Relaxed surfaces of SbSeY2 (R-3m)

Miller indices refer to the conventional cell with roughly a = 4.2 Å, c = 20.7 Å. A slab's termination, or an adsorbate's site, needn't be the most stable one. Unless it was free, the lattice is the bulk crystal's, which may come from another functional.

A (10-14) slab (5 Sb, 5 Se and 10 Y atoms), relaxed in r2SCAN+rVV10:
20
Lattice="4.2259 0 0 0 8.4254 0 0 0 27.3147" pbc="T T F"
Sb 2.113 2.051 7.421
Se 2.113 6.295 7.633
Y 0 4.207 7.804
Y 0 8.354 7.91
Y 2.113 2.01 10.612
Y 2.113 6.381 10.609
Sb 0 4.19 10.721
Se 0 8.414 10.709
Y 0 0.049 13.593
Se 2.113 2.093 13.657
Y 0 4.137 13.722
Sb 2.113 6.306 13.657
Se 0 4.198 16.606
Sb 0 8.421 16.593
Y 2.113 2.176 16.703
Y 2.113 6.231 16.706
Y 0 4.257 19.405
Y 0 8.404 19.511
Se 2.113 6.317 19.682
Sb 2.113 2.136 19.893

A (20-25) slab (14 Sb, 14 Se and 28 Y atoms), relaxed in r2SCAN+rVV10:
56
Lattice="8.4518 0 0 -2.1129 15.0302 0 0 0 27.0069" pbc="T T F"
Se 0.001 9.717 7.761
Sb 4.226 13.595 8.201
Y 2.049 11.483 8.382
Y 6.403 11.482 8.383
Sb 0.001 13.645 8.359
Y -0.032 0.623 9.049
Y 4.259 0.623 9.049
Se 2.106 2.673 9.278
Se 6.346 2.69 9.281
Sb 2.145 6.753 9.898
Sb 6.305 6.752 9.899
Y 0 4.628 9.977
Y 4.225 4.602 9.967
Y -0.002 8.798 10.455
Y 4.228 8.861 10.62
Se 2.079 10.881 11.115
Se 6.373 10.882 11.117
Y 4.225 12.886 11.377
Y 0 12.931 11.461
Sb 4.242 0.003 11.882
Sb 6.322 15.028 11.882
Y 2.106 2.146 12.212
Y 6.346 2.163 12.217
Se 0.004 4.127 12.74
Se 4.222 4.125 12.706
Y 2.11 6.147 13.021
Y 6.341 6.139 13.021
Sb -0.002 8.261 13.468
Sb 4.228 8.254 13.539
Y 2.115 10.369 13.985
Y 6.337 10.376 13.986
Se 0.004 12.39 14.301
Se 4.222 12.388 14.267
Y 2.12 14.37 14.795
Y 6.332 14.353 14.79
Sb 2.097 1.483 15.125
Sb 6.355 1.488 15.125
Y 4.226 3.584 15.546
Y 0.001 3.629 15.63
Se 2.147 5.634 15.892
Se 6.305 5.633 15.89
Y -0.002 7.655 16.386
Y 4.228 7.717 16.552
Y 0.001 11.914 17.04
Y 4.226 11.887 17.03
Sb 2.08 9.762 17.109
Sb 6.373 9.763 17.108
Se 2.12 13.843 17.729
Se 6.332 13.825 17.726
Y 2.08 0.862 17.958
Y 6.371 0.862 17.958
Sb 4.225 2.87 18.648
Y 2.177 5.033 18.625
Y 6.275 5.033 18.624
Sb 0 2.92 18.806
Se 4.225 6.799 19.246

A (20-25) slab (7 Sb, 7 Se and 14 Y atoms), relaxed in r2SCAN+rVV10 with the first 10 atoms held:
28
Lattice="4.2259 0 0 -2.1129 15.0302 0 0 0 26.5604" pbc="T T F"
Sb 0 8.258 11.385
Y 2.113 10.386 11.774
Se 0 12.387 12.221
Y 2.113 14.387 12.667
Sb 2.113 1.485 13.057
Y 0 3.613 13.447
Se 2.113 5.614 13.893
Y 0 7.615 14.34
Sb 2.113 9.743 14.729
Y 0 11.871 15.119
Sb 2.113 6.776 7.809
Y 0 4.65 7.969
Y 0 8.85 8.555
Se 2.113 10.924 8.824
Sb 0 0.007 9.468
Y 0 12.891 9.49
Y 2.113 2.098 10.112
Se 0 4.121 10.672
Y 2.112 6.116 10.97
Se 2.113 13.893 15.525
Y 2.113 0.952 16.099
Sb 0 3.042 16.594
Y 2.113 5.137 16.621
Se 0 7.071 17.28
Y 2.113 9.126 17.559
Sb 0 11.137 18.275
Y 2.113 13.356 18.302
Se 2.113 0.08 18.753

A (10-17) slab (14 Sb, 14 Se and 28 Y atoms), relaxed in r2SCAN+rVV10:
56
Lattice="8.4518 0 0 -2.1129 10.9589 0 0 0 31.3561" pbc="T T F"
Se -0.004 6.227 7.67
Y 1.978 4.373 8.347
Y 6.471 4.369 8.349
Sb 4.222 2.33 8.507
Sb 0.002 2.203 8.622
Y 2.17 0.393 9.623
Y 6.278 0.403 9.618
Se 2.128 9.312 9.894
Se 6.322 9.349 9.906
Y -0.011 7.332 10.307
Y 4.233 7.405 10.543
Sb 2.123 5.285 11.128
Sb 6.327 5.275 11.131
Y 4.217 3.128 11.629
Y 0.007 3.155 11.675
Se 2.106 1.23 12.296
Se 6.344 1.225 12.285
Y 2.1 10.22 12.743
Y 6.353 10.206 12.758
Sb 0.003 8.1 13.327
Sb 4.224 8.131 13.4
Y 2.11 6.04 14.038
Y 6.342 6.043 14.031
Se 0.003 4.058 14.523
Se 4.224 4.057 14.5
Y 6.341 2.077 15.031
Y 2.11 2.075 15.056
Sb 4.228 -0.001 15.672
Sb 8.45 0.001 15.684
Y 0.003 8.884 16.3
Y 4.224 8.882 16.325
Se 2.11 6.901 16.833
Se 6.341 6.902 16.856
Y 0.003 4.919 17.318
Y 4.222 4.916 17.325
Sb 6.341 2.828 17.956
Sb 2.11 2.859 18.029
Y 0.013 0.739 18.613
Y 4.212 0.753 18.598
Se 0.006 9.729 19.06
Se 4.221 9.734 19.071
Y 2.106 7.804 19.681
Y 6.347 7.831 19.727
Sb -0.01 5.674 20.228
Sb 4.237 5.683 20.225
Y 6.331 3.554 20.813
Y 2.124 3.627 21.049
Se 4.243 1.61 21.45
Se -0.015 1.647 21.462
Y -0.057 10.566 21.733
Y 4.286 10.556 21.738
Sb 2.111 8.756 22.734
Sb 6.343 8.629 22.849
Y 0.135 6.586 23.009
Y 4.094 6.589 23.007
Se 2.117 4.732 23.686

A (10-17) slab (7 Sb, 7 Se and 14 Y atoms), relaxed in r2SCAN+rVV10 with the first 12 atoms held:
28
Lattice="4.2259 0 0 -2.1129 10.9589 0 0 0 30.8371" pbc="T T F"
Se 2.113 1.202 12.237
Y 2.113 10.178 12.757
Sb 0 8.107 13.384
Y 2.113 6.037 14.012
Se 0 4.054 14.531
Y 2.113 2.071 15.05
Sb 0 0 15.678
Y 0 8.888 16.306
Se 2.113 6.905 16.825
Y 0 4.922 17.344
Sb 2.113 2.852 17.972
Y 0 0.781 18.6
Se 0 6.326 7.745
Y 2.113 4.552 8.27
Sb 0 2.31 8.584
Y 2.113 0.419 9.548
Se 2.113 9.366 9.923
Y 0 7.34 10.345
Sb 2.113 5.269 11.132
Y 0 3.147 11.663
Se 0 9.753 19.056
Y 2.113 7.824 19.684
Sb 0 5.698 20.226
Y 2.113 3.593 20.891
Se 0 1.64 21.462
Y 0 10.578 21.721
Sb 2.113 8.677 22.766
Y 0 6.594 22.986
